Relaxed structures from a DFT study of the reaction SiMe3(NMe2) → SiMe3* + NMe2* (dissociative adsorption) on bare α-Al2O3(0001)

They can include metastable forms and reference structures, such as a clean host or a free molecule. Learned potentials proposed many of the starting structures, and made any amorphous part.

A slab (Al56C5H15NO84Si), relaxed in r2SCAN+rVV10 with the first 35 atoms held:
162
Lattice="12.5758 0 0 -6.2879 10.891 0 0 0 25" pbc="T T F"
Al 0.001 0 6
Al 8.085 1.556 6
Al 3.594 3.112 6
Al -0.897 4.668 6
Al 7.187 6.224 6
Al 2.696 7.78 6
Al -1.796 9.335 6
O 11.002 0.59 6.137
O 1.299 1.069 6.137
O 3.871 1.453 6.137
O 6.511 2.146 6.137
O 9.383 2.625 6.137
O -0.621 3.009 6.137
O 2.019 3.702 6.137
O 4.892 4.181 6.137
O 7.464 4.565 6.137
O -2.472 5.258 6.137
O 0.401 5.737 6.137
O 2.972 6.121 6.137
O 5.612 6.814 6.137
O -4.091 7.293 6.137
O -1.519 7.677 6.137
O 1.121 8.369 6.137
O 3.994 8.848 6.137
O 6.565 9.233 6.137
O -3.37 9.925 6.137
O -0.498 10.404 6.137
O 2.074 10.789 6.137
Al 5.391 1.038 7.002
Al 0.899 2.594 7.002
Al 8.984 4.149 7.002
Al 4.492 5.705 7.002
Al 0.001 7.261 7.002
Al -4.491 8.817 7.002
Al 3.594 10.373 7.002
Al 2.695 0.519 7.283
Al 10.779 2.073 7.284
Al 6.289 3.63 7.283
Al 1.798 5.187 7.284
Al -2.694 6.742 7.284
Al 5.389 8.3 7.284
Al 0.902 9.854 7.284
O 4.275 0.061 8.284
O 6.786 0.563 8.276
O 9.595 0.936 8.277
O -0.209 1.623 8.276
O 2.303 2.118 8.282
O 5.101 2.491 8.282
O 7.869 3.172 8.282
O 10.386 3.674 8.283
O 0.612 4.048 8.284
O 3.378 4.728 8.282
O 5.895 5.227 8.283
O 8.696 5.602 8.283
O -1.113 6.286 8.283
O 1.404 6.785 8.283
O 4.206 7.151 8.276
O 6.972 7.839 8.283
O -3.089 8.34 8.283
O -0.289 8.714 8.283
O 2.478 9.397 8.278
O 4.997 9.894 8.277
O -4.779 10.27 8.282
Al 12.57 0.005 9.173
Al 8.086 1.548 9.172
Al 3.593 3.113 9.178
Al -0.896 4.668 9.18
Al 7.186 6.222 9.179
Al 2.702 7.783 9.176
Al -1.797 9.335 9.179
Al 5.391 1.037 9.575
Al 0.898 2.593 9.577
Al 8.984 4.144 9.579
Al 4.491 5.707 9.577
Al 0.005 7.264 9.579
Al -4.495 8.819 9.577
Al 3.595 10.373 9.612
O 11.193 0.489 10.45
O 8.357 0.114 10.452
O 1.117 0.983 10.483
O 3.888 1.657 10.485
O 6.675 2.028 10.483
O 9.201 2.531 10.479
O -0.605 3.214 10.487
O 2.188 3.585 10.484
O 4.706 4.093 10.482
O 7.48 4.771 10.48
O -2.302 5.14 10.484
O 0.216 5.651 10.483
O 2.989 6.322 10.484
O 5.781 6.698 10.485
O 8.298 7.206 10.486
O -1.503 7.884 10.482
O 1.293 8.257 10.482
O 3.807 8.734 10.451
O 6.579 9.437 10.479
O -3.203 9.808 10.483
O -0.682 10.318 10.488
Al 2.686 0.517 11.48
Al 10.77 2.047 11.483
Al 6.295 3.625 11.474
Al 1.8 5.196 11.479
Al -2.694 6.742 11.478
Al 5.37 8.321 11.477
Al 0.93 9.859 11.478
Al 8.109 1.532 11.751
Al 3.594 3.112 11.762
Al -0.901 4.661 11.762
Al 7.182 6.23 11.762
Al 2.706 7.811 11.761
Al -1.789 9.336 11.76
Al 6.257 10.885 11.753
O 6.971 0.448 12.633
O 9.614 1.107 12.611
O -0.4 1.524 12.626
O 2.478 2.001 12.624
O 5.116 2.701 12.622
O 7.692 3.067 12.613
O -2.018 3.55 12.632
O 0.623 4.26 12.624
O 3.19 4.634 12.624
O 6.073 5.11 12.623
O 8.704 5.81 12.623
O -1.299 6.189 12.622
O 1.588 6.684 12.626
O 4.216 7.365 12.626
O 6.777 7.754 12.63
O -2.912 8.227 12.621
O -0.266 8.922 12.621
O 2.322 9.332 12.613
O 5.127 9.794 12.593
O -4.787 10.479 12.625
O -2.202 10.855 12.624
Al 5.388 1.037 12.678
Al 0.901 2.596 12.687
Al 8.983 4.148 12.722
Al 4.493 5.701 12.689
Al 0.004 7.258 12.713
Al -4.491 8.819 12.701
Al 3.592 10.376 13.138
H 0.741 9.693 14.626
H 7.96 1.906 14.661
H 4.923 8.568 14.811
H 5.825 10.757 14.868
H 11.091 1.282 15.103
N 3.769 10.318 15.114
H 3.228 8.265 15.194
C 11.26 0.255 15.425
C 4.086 8.892 15.432
C 8.286 1.771 15.693
C 0.899 9.776 15.704
H 9.161 2.403 15.863
H 1.028 8.774 16.121
H -0.009 10.196 16.145
Si 2.333 10.883 16.097
H 7.49 2.135 16.349
H 11.482 0.221 16.495
H 4.347 8.786 16.488
C 2.783 10.74 17.907
H 9.852 0.548 18.209
H 3.089 9.734 18.2
H 8.179 0.093 18.491

A slab (Al56C5H15NO84Si), relaxed in r2SCAN+rVV10 with the first 35 atoms held:
162
Lattice="12.5758 0 0 -6.2879 10.891 0 0 0 25" pbc="T T F"
Al 0.001 0 6
Al 8.085 1.556 6
Al 3.594 3.112 6
Al -0.897 4.668 6
Al 7.187 6.224 6
Al 2.696 7.78 6
Al -1.796 9.335 6
O 11.002 0.59 6.137
O 1.299 1.069 6.137
O 3.871 1.453 6.137
O 6.511 2.146 6.137
O 9.383 2.625 6.137
O -0.621 3.009 6.137
O 2.019 3.702 6.137
O 4.892 4.181 6.137
O 7.464 4.565 6.137
O -2.472 5.258 6.137
O 0.401 5.737 6.137
O 2.972 6.121 6.137
O 5.612 6.814 6.137
O -4.091 7.293 6.137
O -1.519 7.677 6.137
O 1.121 8.369 6.137
O 3.994 8.848 6.137
O 6.565 9.233 6.137
O -3.37 9.925 6.137
O -0.498 10.404 6.137
O 2.074 10.789 6.137
Al 5.391 1.038 7.002
Al 0.899 2.594 7.002
Al 8.984 4.149 7.002
Al 4.492 5.705 7.002
Al 0.001 7.261 7.002
Al -4.491 8.817 7.002
Al 3.594 10.373 7.002
Al 2.695 0.519 7.284
Al 10.779 2.072 7.284
Al 6.289 3.63 7.284
Al 1.798 5.187 7.283
Al -2.694 6.742 7.284
Al 5.389 8.3 7.284
Al 0.901 9.854 7.284
O 4.274 0.062 8.284
O 6.785 0.563 8.275
O 9.594 0.937 8.277
O -0.209 1.623 8.276
O 2.302 2.118 8.282
O 5.1 2.491 8.282
O 7.87 3.173 8.283
O 10.386 3.674 8.284
O 0.612 4.048 8.284
O 3.379 4.728 8.283
O 5.896 5.227 8.285
O 8.696 5.602 8.284
O -1.113 6.285 8.284
O 1.404 6.783 8.282
O 4.206 7.149 8.276
O 6.972 7.839 8.283
O -3.089 8.34 8.284
O -0.289 8.713 8.282
O 2.478 9.397 8.276
O 4.997 9.895 8.277
O -4.779 10.27 8.282
Al 12.571 0.006 9.173
Al 8.084 1.548 9.172
Al 3.593 3.111 9.179
Al -0.896 4.667 9.18
Al 7.187 6.223 9.181
Al 2.702 7.783 9.172
Al -1.796 9.337 9.179
Al 5.391 1.038 9.58
Al 0.899 2.593 9.579
Al 8.984 4.144 9.577
Al 4.492 5.705 9.577
Al 0.004 7.263 9.577
Al -4.495 8.82 9.577
Al 3.595 10.373 9.612
O 8.357 0.118 10.448
O 11.193 0.492 10.449
O 3.809 8.73 10.445
O 1.116 0.985 10.484
O 3.885 1.659 10.484
O 6.678 2.032 10.481
O 9.201 2.534 10.485
O -0.605 3.214 10.486
O 2.19 3.586 10.483
O 4.708 4.091 10.485
O 7.483 4.769 10.486
O -2.304 5.139 10.486
O 0.215 5.65 10.484
O 2.993 6.321 10.488
O 5.778 6.697 10.49
O 8.296 7.207 10.486
O -1.503 7.882 10.484
O 1.29 8.253 10.476
O 6.58 9.439 10.478
O -3.203 9.809 10.485
O -0.684 10.314 10.483
Al 2.687 0.519 11.48
Al 10.771 2.045 11.481
Al 6.294 3.622 11.478
Al 1.802 5.194 11.48
Al -2.694 6.744 11.48
Al 5.368 8.325 11.477
Al 0.926 9.86 11.474
Al 8.108 1.529 11.753
Al 3.596 3.111 11.763
Al -0.898 4.66 11.761
Al 7.18 6.232 11.765
Al 2.704 7.811 11.752
Al -1.788 9.338 11.762
Al 6.258 10.888 11.754
O 6.966 0.445 12.624
O 9.613 1.105 12.622
O -0.402 1.522 12.634
O 2.478 2.002 12.626
O 5.116 2.698 12.628
O 7.691 3.063 12.621
O -2.018 3.549 12.626
O 0.624 4.258 12.623
O 3.192 4.635 12.624
O 6.07 5.111 12.624
O 8.703 5.813 12.623
O -1.299 6.188 12.621
O 1.588 6.686 12.624
O 4.211 7.375 12.643
O 6.774 7.757 12.63
O -2.913 8.229 12.621
O -0.267 8.924 12.628
O 2.322 9.339 12.58
O 5.121 9.799 12.58
O -4.786 10.481 12.624
O -2.202 10.857 12.626
Al 5.389 1.036 12.714
Al 0.901 2.595 12.706
Al 8.981 4.15 12.687
Al 4.492 5.708 12.686
Al 0.003 7.26 12.701
Al -4.492 8.821 12.697
Al 3.589 10.368 13.136
H 7.77 1.736 14.638
H 10.937 2.209 14.668
H 2.924 8.166 14.874
H 5.226 8.769 14.893
N 3.633 10.149 15.126
H 1.662 9.353 15.192
H 5.743 10.426 15.197
C 2.673 9.052 15.459
C 5.009 9.669 15.469
C 7.826 1.358 15.659
C 10.834 2.03 15.741
H 7.068 0.581 15.784
Si 9.528 0.763 16.096
H -0.771 1.743 16.149
H 10.549 2.975 16.214
H 7.566 2.178 16.336
H 2.732 8.812 16.524
H 5.075 9.449 16.538
C 9.553 0.297 17.908
H 2.474 10.486 18.177
H 4.219 10.775 18.241
H 9.381 1.209 18.486

A slab (Al56C5H15NO84Si), relaxed in r2SCAN+rVV10 with the first 35 atoms held:
162
Lattice="12.5758 0 0 -6.2879 10.891 0 0 0 25" pbc="T T F"
Al 0.001 0 6
Al 8.085 1.556 6
Al 3.594 3.112 6
Al -0.897 4.668 6
Al 7.187 6.224 6
Al 2.696 7.78 6
Al -1.796 9.335 6
O 11.002 0.59 6.137
O 1.299 1.069 6.137
O 3.871 1.453 6.137
O 6.511 2.146 6.137
O 9.383 2.625 6.137
O -0.621 3.009 6.137
O 2.019 3.702 6.137
O 4.892 4.181 6.137
O 7.464 4.565 6.137
O -2.472 5.258 6.137
O 0.401 5.737 6.137
O 2.972 6.121 6.137
O 5.612 6.814 6.137
O -4.091 7.293 6.137
O -1.519 7.677 6.137
O 1.121 8.369 6.137
O 3.994 8.848 6.137
O 6.565 9.233 6.137
O -3.37 9.925 6.137
O -0.498 10.404 6.137
O 2.074 10.788 6.137
Al 5.39 1.038 7.002
Al 0.899 2.594 7.002
Al 8.984 4.149 7.002
Al 4.492 5.705 7.002
Al 0.001 7.261 7.002
Al -4.49 8.817 7.002
Al 3.594 10.373 7.002
Al 2.696 0.519 7.284
Al 10.779 2.077 7.284
Al 6.291 3.631 7.284
Al 1.796 5.187 7.284
Al -2.695 6.74 7.284
Al 5.391 8.297 7.284
Al 0.899 9.854 7.284
O 4.276 0.062 8.284
O 6.793 0.561 8.283
O 9.595 0.927 8.276
O -0.215 1.616 8.283
O 2.3 2.117 8.283
O 5.101 2.49 8.284
O 7.868 3.173 8.277
O 10.387 3.671 8.278
O 0.61 4.047 8.283
O 3.376 4.729 8.284
O 5.887 5.231 8.276
O 8.696 5.604 8.278
O -1.108 6.29 8.277
O 1.404 6.785 8.283
O 4.202 7.159 8.283
O 6.971 7.84 8.282
O -3.087 8.342 8.283
O -0.286 8.715 8.283
O 2.48 9.395 8.283
O 4.997 9.895 8.284
O -4.778 10.268 8.283
Al 0.001 -0.001 9.178
Al 8.092 1.56 9.173
Al 3.592 3.113 9.18
Al -0.904 4.672 9.176
Al 7.186 6.216 9.173
Al 2.696 7.779 9.179
Al -1.794 9.336 9.18
Al 5.395 1.041 9.58
Al 0.894 2.595 9.579
Al 8.983 4.151 9.612
Al 4.494 5.704 9.577
Al 0 7.259 9.577
Al -4.49 8.812 9.577
Al 3.594 10.374 9.576
O 7.456 4.782 10.45
O 8.381 0.099 10.485
O 11.169 0.473 10.487
O 1.112 0.979 10.481
O 3.887 1.66 10.484
O 6.683 2.034 10.48
O 9.198 2.512 10.453
O -0.609 3.215 10.481
O 2.186 3.584 10.483
O 4.706 4.093 10.487
O -2.28 5.153 10.452
O 0.218 5.651 10.485
O 2.989 6.326 10.485
O 5.778 6.699 10.483
O 8.301 7.203 10.479
O -1.503 7.881 10.487
O 1.29 8.253 10.483
O 3.808 8.761 10.484
O 6.583 9.436 10.483
O -3.201 9.806 10.486
O -0.683 10.316 10.481
Al 2.696 0.519 11.479
Al 10.76 2.099 11.477
Al 6.318 3.636 11.484
Al 1.788 5.184 11.48
Al -2.703 6.713 11.478
Al 5.397 8.291 11.48
Al 0.901 9.863 11.476
Al -0.003 0.006 11.759
Al 8.095 1.589 11.753
Al 3.601 3.113 11.762
Al -0.929 4.661 11.761
Al 7.208 6.199 11.752
Al 2.695 7.78 11.762
Al -1.799 9.328 11.763
O 6.975 0.461 12.616
O 9.604 1.146 12.634
O -0.405 1.532 12.619
O 2.477 2.004 12.623
O 5.122 2.701 12.631
O 7.712 3.105 12.613
O -2.054 3.568 12.612
O 0.605 4.256 12.627
O 3.186 4.633 12.624
O 6.067 5.115 12.626
O 8.718 5.766 12.593
O -1.299 6.192 12.627
O 1.58 6.669 12.624
O 4.216 7.369 12.624
O 6.794 7.729 12.625
O -2.916 8.215 12.631
O -0.274 8.927 12.623
O 2.291 9.304 12.623
O 5.175 9.78 12.623
O -4.769 10.478 12.621
O -2.196 10.856 12.623
Al 5.392 1.037 12.718
Al 0.9 2.598 12.718
Al 4.488 5.706 12.685
Al 0.003 7.263 12.687
Al -4.493 8.815 12.7
Al 3.595 10.371 12.683
Al 8.984 4.147 13.138
H 11.026 1.982 14.604
H 7.854 1.339 14.677
H -2.776 6.245 14.807
H 7.468 5.826 14.867
H 6.826 4.2 15.089
N 8.945 4.332 15.115
H -1.611 4.984 15.209
C 7.596 4.895 15.42
C -2.605 5.37 15.436
C 7.892 1.606 15.734
C 10.927 2.169 15.675
H 6.911 1.981 16.032
H -0.853 2.85 15.988
Si 9.245 2.82 16.101
H 11.086 1.223 16.203
H 8.076 0.69 16.303
H 7.497 5.096 16.491
H -2.665 5.652 16.49
C 9.186 3.293 17.91
H 8.223 3.699 18.221
H 9.966 4.002 18.192
H 9.354 2.384 18.496

A slab (Al56C5H15NO84Si), relaxed in r2SCAN+rVV10 with the first 35 atoms held:
162
Lattice="12.5758 0 0 -6.2879 10.891 0 0 0 25" pbc="T T F"
Al 0.001 0 6
Al 8.085 1.556 6
Al 3.594 3.112 6
Al -0.897 4.668 6
Al 7.187 6.224 6
Al 2.696 7.78 6
Al -1.796 9.335 6
O 11.002 0.59 6.137
O 1.299 1.069 6.137
O 3.871 1.453 6.137
O 6.511 2.146 6.137
O 9.383 2.625 6.137
O -0.621 3.009 6.137
O 2.019 3.702 6.137
O 4.892 4.181 6.137
O 7.464 4.565 6.137
O -2.472 5.258 6.137
O 0.401 5.737 6.137
O 2.972 6.121 6.137
O 5.612 6.814 6.137
O -4.091 7.293 6.137
O -1.519 7.677 6.137
O 1.121 8.369 6.137
O 3.994 8.848 6.137
O 6.565 9.233 6.137
O -3.37 9.925 6.137
O -0.498 10.404 6.137
O 2.074 10.789 6.137
Al 5.391 1.038 7.002
Al 0.899 2.594 7.002
Al 8.984 4.149 7.002
Al 4.492 5.705 7.002
Al 0.001 7.261 7.002
Al -4.491 8.817 7.002
Al 3.594 10.373 7.002
Al 2.702 0.519 7.281
Al 10.781 2.083 7.282
Al 6.288 3.635 7.288
Al 1.796 5.185 7.285
Al -2.696 6.74 7.287
Al 5.393 8.289 7.282
Al 0.892 9.853 7.283
O 4.288 0.062 8.282
O 6.816 0.553 8.305
O 9.583 0.929 8.286
O -0.23 1.596 8.299
O 2.296 2.112 8.284
O 5.108 2.485 8.285
O 7.871 3.177 8.283
O 10.381 3.66 8.281
O 0.606 4.036 8.278
O 3.375 4.732 8.283
O 5.881 5.237 8.271
O 8.694 5.602 8.272
O -1.109 6.288 8.272
O 1.398 6.779 8.274
O 4.192 7.177 8.294
O 6.967 7.846 8.271
O -3.086 8.343 8.277
O -0.286 8.714 8.276
O 2.481 9.399 8.289
O 4.997 9.913 8.288
O -4.763 10.268 8.269
Al 8.084 1.594 9.187
Al 3.596 3.113 9.18
Al -0.906 4.671 9.175
Al 7.184 6.223 9.173
Al 2.664 7.764 9.191
Al -1.791 9.331 9.179
Al -6.238 10.868 9.169
Al 3.591 10.378 9.48
Al 5.394 1.031 9.599
Al 0.896 2.595 9.588
Al 8.979 4.161 9.634
Al 4.492 5.706 9.596
Al -0.015 7.249 9.592
Al -4.48 8.806 9.587
O 7.438 4.777 10.434
O -2.274 5.154 10.435
O 6.577 9.453 10.448
O 1.079 0.962 10.474
O 3.875 1.656 10.48
O 6.707 2.017 10.479
O 9.198 2.485 10.492
O -0.617 3.213 10.463
O 2.188 3.586 10.476
O 4.705 4.081 10.481
O 0.213 5.634 10.477
O 2.974 6.343 10.481
O 5.779 6.712 10.473
O 8.294 7.202 10.453
O -1.518 7.884 10.477
O 1.282 8.242 10.466
O 3.806 8.834 10.525
O -3.196 9.819 10.475
O -0.673 10.3 10.483
O 8.479 0.067 10.612
O 11.036 0.455 10.6
Al 2.692 0.512 11.48
Al 10.791 2.161 11.467
Al 6.323 3.645 11.501
Al 1.77 5.172 11.48
Al -2.717 6.716 11.473
Al 5.418 8.274 11.504
Al 0.874 9.825 11.525
Al 8.06 1.612 11.809
Al 3.595 3.11 11.756
Al -0.953 4.666 11.77
Al 7.207 6.196 11.753
Al 2.665 7.744 11.799
Al -1.809 9.326 11.759
Al 6.291 10.874 11.784
Al 3.585 10.307 12.033
O 8.72 5.774 12.529
O 6.942 0.456 12.611
O -0.417 1.533 12.595
O 2.456 2.001 12.618
O 5.115 2.694 12.628
O 7.728 3.134 12.615
O 10.477 3.563 12.588
O 0.587 4.239 12.622
O 3.18 4.63 12.623
O 6.061 5.117 12.624
O -1.314 6.189 12.627
O 1.544 6.646 12.645
O 4.209 7.34 12.614
O 6.799 7.731 12.623
O -2.921 8.222 12.624
O -0.299 8.907 12.649
O 2.288 9.293 12.575
O 5.147 9.766 12.56
O -4.767 10.461 12.634
O -2.201 10.857 12.628
Al 5.374 1.039 12.826
O 9.565 1.02 12.849
Al 0.885 2.592 12.814
Al 4.487 5.689 12.801
Al -0.025 7.249 12.812
Al -4.489 8.8 12.817
Al 8.97 4.216 13.273
Si 9.633 0.912 14.611
H 7.445 2.133 14.788
H -1.372 2.853 14.754
H 2.9 9.359 14.91
H 4.64 9.665 14.875
N 8.967 4.379 15.083
H 6.884 4.159 15.243
H -1.594 4.98 15.169
C 3.679 10.064 15.193
H 7.343 0.424 15.293
H -0.632 1.318 15.296
C 7.956 1.329 15.31
C 11.037 1.928 15.298
C 7.713 4.669 15.74
C -2.542 5.14 15.692
H 7.473 5.751 15.739
H -2.736 6.231 15.674
H 8.088 1.641 16.349
H 10.795 2.186 16.332
H 3.684 10.152 16.287
H -2.392 4.862 16.748
H 7.719 4.35 16.795

A slab (Al56C5H15NO84Si), relaxed in r2SCAN+rVV10 with the first 35 atoms held:
162
Lattice="12.5758 0 0 -6.2879 10.891 0 0 0 25" pbc="T T F"
Al 0.001 0 6
Al 8.085 1.556 6
Al 3.594 3.112 6
Al -0.897 4.668 6
Al 7.187 6.224 6
Al 2.696 7.78 6
Al -1.796 9.335 6
O 11.002 0.59 6.137
O 1.299 1.069 6.137
O 3.871 1.453 6.137
O 6.511 2.146 6.137
O 9.383 2.625 6.137
O -0.621 3.009 6.137
O 2.019 3.702 6.137
O 4.892 4.181 6.137
O 7.464 4.565 6.137
O -2.472 5.258 6.137
O 0.401 5.737 6.137
O 2.972 6.121 6.137
O 5.612 6.814 6.137
O -4.091 7.293 6.137
O -1.519 7.677 6.137
O 1.121 8.369 6.137
O 3.994 8.848 6.137
O 6.565 9.233 6.137
O -3.37 9.925 6.137
O -0.498 10.404 6.137
O 2.074 10.788 6.137
Al 5.39 1.038 7.002
Al 0.899 2.594 7.002
Al 8.984 4.149 7.002
Al 4.492 5.705 7.002
Al 0.001 7.261 7.002
Al -4.49 8.817 7.002
Al 3.594 10.373 7.002
Al 2.702 0.519 7.281
Al 10.781 2.083 7.283
Al 6.289 3.635 7.289
Al 1.795 5.186 7.285
Al -2.696 6.74 7.287
Al 5.393 8.289 7.282
Al 0.891 9.853 7.283
O 4.288 0.063 8.281
O 6.816 0.553 8.305
O 9.582 0.929 8.286
O -0.23 1.597 8.299
O 2.296 2.112 8.284
O 5.108 2.485 8.285
O 7.872 3.177 8.283
O 10.381 3.66 8.282
O 0.605 4.036 8.278
O 3.375 4.732 8.283
O 5.881 5.237 8.271
O 8.694 5.602 8.272
O -1.109 6.287 8.273
O 1.398 6.779 8.275
O 4.192 7.177 8.294
O 6.967 7.846 8.271
O -3.086 8.343 8.277
O -0.286 8.714 8.276
O 2.481 9.4 8.289
O 4.997 9.914 8.288
O -4.763 10.268 8.269
Al 8.083 1.593 9.187
Al 3.596 3.113 9.181
Al -0.906 4.672 9.177
Al 7.184 6.222 9.173
Al 2.664 7.764 9.191
Al -1.791 9.331 9.179
Al -6.237 10.868 9.169
Al 3.591 10.378 9.48
Al 5.393 1.031 9.599
Al 0.895 2.595 9.588
Al 8.979 4.161 9.634
Al 4.492 5.707 9.596
Al -0.015 7.25 9.593
Al -4.48 8.806 9.588
O 7.438 4.777 10.434
O -2.275 5.154 10.438
O 6.577 9.453 10.448
O 1.079 0.963 10.475
O 3.875 1.656 10.48
O 6.706 2.017 10.478
O 9.199 2.485 10.493
O -0.618 3.213 10.465
O 2.187 3.586 10.477
O 4.704 4.081 10.481
O 0.213 5.634 10.478
O 2.975 6.343 10.481
O 5.779 6.712 10.473
O 8.294 7.201 10.453
O -1.518 7.884 10.477
O 1.283 8.243 10.465
O 3.807 8.835 10.525
O -3.196 9.82 10.474
O -0.673 10.3 10.482
O 8.479 0.068 10.611
O 11.035 0.455 10.601
Al 2.692 0.512 11.481
Al 10.79 2.162 11.47
Al 6.322 3.645 11.5
Al 1.77 5.172 11.48
Al -2.717 6.716 11.476
Al 5.419 8.275 11.504
Al 0.874 9.825 11.523
Al 8.059 1.611 11.808
Al 3.595 3.111 11.757
Al -0.954 4.667 11.773
Al 7.208 6.197 11.753
Al 2.666 7.745 11.798
Al -1.809 9.326 11.759
Al 6.29 10.875 11.784
Al 3.586 10.307 12.031
O 8.719 5.773 12.532
O 6.941 0.456 12.61
O -0.417 1.534 12.596
O 2.456 2.001 12.618
O 5.115 2.695 12.628
O 7.726 3.133 12.613
O 10.476 3.564 12.592
O 0.587 4.24 12.624
O 3.18 4.631 12.624
O 6.06 5.117 12.622
O -1.314 6.19 12.632
O 1.546 6.648 12.643
O 4.209 7.34 12.614
O 6.799 7.731 12.623
O -2.922 8.223 12.623
O -0.298 8.907 12.647
O 2.288 9.294 12.574
O 5.147 9.766 12.56
O -4.768 10.461 12.635
O -2.202 10.857 12.627
Al 5.374 1.039 12.822
O 9.565 1.019 12.849
Al 0.884 2.593 12.814
Al 4.487 5.689 12.799
Al -0.023 7.25 12.813
Al -4.49 8.8 12.82
Al 8.966 4.213 13.276
Si 9.632 0.905 14.611
H 7.44 2.117 14.79
H -1.377 2.848 14.757
H 2.917 9.345 14.893
H 4.654 9.668 14.884
N 8.936 4.362 15.087
H 6.85 4.142 15.2
H -1.622 4.932 15.237
C 3.685 10.057 15.19
H 7.343 0.404 15.288
H -0.635 1.315 15.298
C 7.952 1.312 15.309
C 11.032 1.923 15.3
C 7.669 4.644 15.722
C -2.581 5.099 15.737
H 7.43 5.726 15.733
H -2.759 6.192 15.736
H 8.082 1.621 16.35
H 10.791 2.18 16.335
H 3.673 10.14 16.284
H 7.654 4.308 16.771
H -2.461 4.798 16.79
